Relaxed structures from a DFT study of a 5-layer stack of WSe2 in AbA BcB CaC AcA BaB stacking; sites lettered from the bottom, anions in capitals

They can include metastable forms, forms that only their symmetry keeps from distorting, and reference structures, such as a clean host or a free molecule. Many lattices were held, and may come from another functional.

A free-standing sheet (10 Se and 5 W atoms), relaxed in r2SCAN+rVV10:
15
Lattice="2.8606 -1.6516 0 2.8606 1.6516 0 0 0 44" pbc="T T F"
Se 0 0 7.12
W 1.907 0 8.787
Se 0 0 10.455
Se 1.907 0 13.732
W 3.814 0 15.399
Se 1.907 0 17.067
Se 3.814 0 20.337
W 0 0 22.004
Se 3.814 0 23.673
Se 0 0 26.93
W 3.814 0 28.598
Se 0 0 30.265
Se 1.907 0 33.543
W 0 0 35.211
Se 1.907 0 36.878

A free-standing sheet (10 Se and 5 W atoms), relaxed in rev-vdW-DF2:
15
Lattice="2.857 -1.6495 0 2.857 1.6495 0 0 0 44" pbc="T T F"
Se 0 0 7.194
W 1.905 0 8.88
Se 0 0 10.569
Se 1.905 0 13.754
W 3.809 0 15.441
Se 1.905 0 17.13
Se 3.809 0 20.315
W 0 0 22.002
Se 3.809 0 23.691
Se 0 0 26.869
W 3.809 0 28.558
Se 0 0 30.245
Se 1.905 0 33.43
W 0 0 35.119
Se 1.905 0 36.805

A free-standing sheet (10 Se and 5 W atoms), relaxed in optB86b-vdW:
15
Lattice="2.855 -1.6483 0 2.855 1.6483 0 0 0 44" pbc="T T F"
Se 0 0 7.168
W 1.903 0 8.854
Se 0 0 10.543
Se 1.903 0 13.741
W 3.807 0 15.428
Se 1.903 0 17.118
Se 3.807 0 20.315
W 0 0 22.003
Se 3.807 0 23.693
Se 0 0 26.88
W 3.807 0 28.569
Se 0 0 30.257
Se 1.903 0 33.455
W 0 0 35.144
Se 1.903 0 36.831

A free-standing sheet (10 Se and 5 W atoms), relaxed in LDA:
15
Lattice="2.8167 -1.6262 0 2.8167 1.6262 0 0 0 44" pbc="T T F"
Se 0 0 7.479
W 1.878 0 9.149
Se 0 0 10.822
Se 1.878 0 13.902
W 3.756 0 15.573
Se 1.878 0 17.247
Se 3.756 0 20.334
W 0 0 22.006
Se 3.756 0 23.68
Se 0 0 26.749
W 3.756 0 28.423
Se 0 0 30.095
Se 1.878 0 33.175
W 0 0 34.849
Se 1.878 0 36.519
